Relaxed point defects in MgMo3S4 (P1)

Each is one defect in a periodic cell, named by the atoms that it adds and removes. Nearby atoms may have rearranged, and its site needn't be the most stable one. Unless it was free, the lattice is the bulk crystal's, which may come from another functional.

One S vacancy (Mg8Mo24S31), relaxed in r2SCAN:
63
Lattice="-5.6012 -6.0697 -6.3878 -7.6257 5.6708 6.3713 -14.0277 13.0048 -0.3056" pbc="T T T"
Mo -16.075 5.808 -4.994
Mo -9.107 -0.724 -4.886
S -14.937 3.745 -4.093
S -7.935 -2.766 -3.95
Mo -18.378 6.492 -3.923
Mo -11.375 -0.012 -3.754
Mo -16.144 7.913 -3.588
Mo -9.157 1.463 -3.435
Mo -10.519 4.549 -3.056
Mo -17.109 4.345 -3.048
Mo -10.094 -2.153 -2.879
Mo -3.485 -1.974 -2.9
Mo -14.925 5.836 -2.747
Mo -7.898 -0.671 -2.592
S -18.394 8.566 -2.456
S -11.371 2.052 -2.304
S -12.561 5.402 -1.966
S -5.524 -1.136 -1.786
Mo -17.182 6.529 -1.579
Mo -10.584 6.739 -1.591
Mo -10.158 0.032 -1.422
Mo -3.549 0.215 -1.432
S -15.093 7.875 -1.355
S -8.068 1.383 -1.194
Mg -20.351 9.727 -1.176
Mg -13.752 9.946 -1.109
S -16.271 11.148 -1.058
Mg -13.379 3.269 -1.024
Mg -6.716 3.443 -0.982
S -22.833 10.986 -1.018
S -15.874 4.44 -0.889
S -9.262 4.658 -0.915
Mg -17.083 9.04 -0.031
Mg -10.461 9.268 0.017
Mg -10.067 2.544 0.127
Mg -3.436 2.731 0.157
S -18.462 13.652 0.637
S -24.996 13.443 0.657
S -18.021 6.95 0.805
S -11.393 7.143 0.795
S -19.229 10.281 1.074
S -12.573 10.455 1.083
S -12.184 3.763 1.212
S -5.573 3.964 1.261
Mo -17.154 11.656 1.318
Mo -10.108 5.139 1.474
S -15.185 13.034 1.689
S -14.77 6.332 1.842
S -8.15 6.521 1.847
S -15.979 9.617 2.258
S -8.938 3.063 2.419
Mo -19.419 12.361 2.451
Mo -12.382 5.85 2.603
Mo -17.207 13.839 2.771
Mo -10.163 7.319 2.935
Mo -15.944 11.703 3.619
Mo -8.908 5.178 3.779
S -19.419 14.422 3.897
S -12.374 7.909 4.064
S -13.557 11.245 4.439
S -6.537 4.739 4.624
S -16.13 13.758 5.003
S -9.088 7.237 5.169
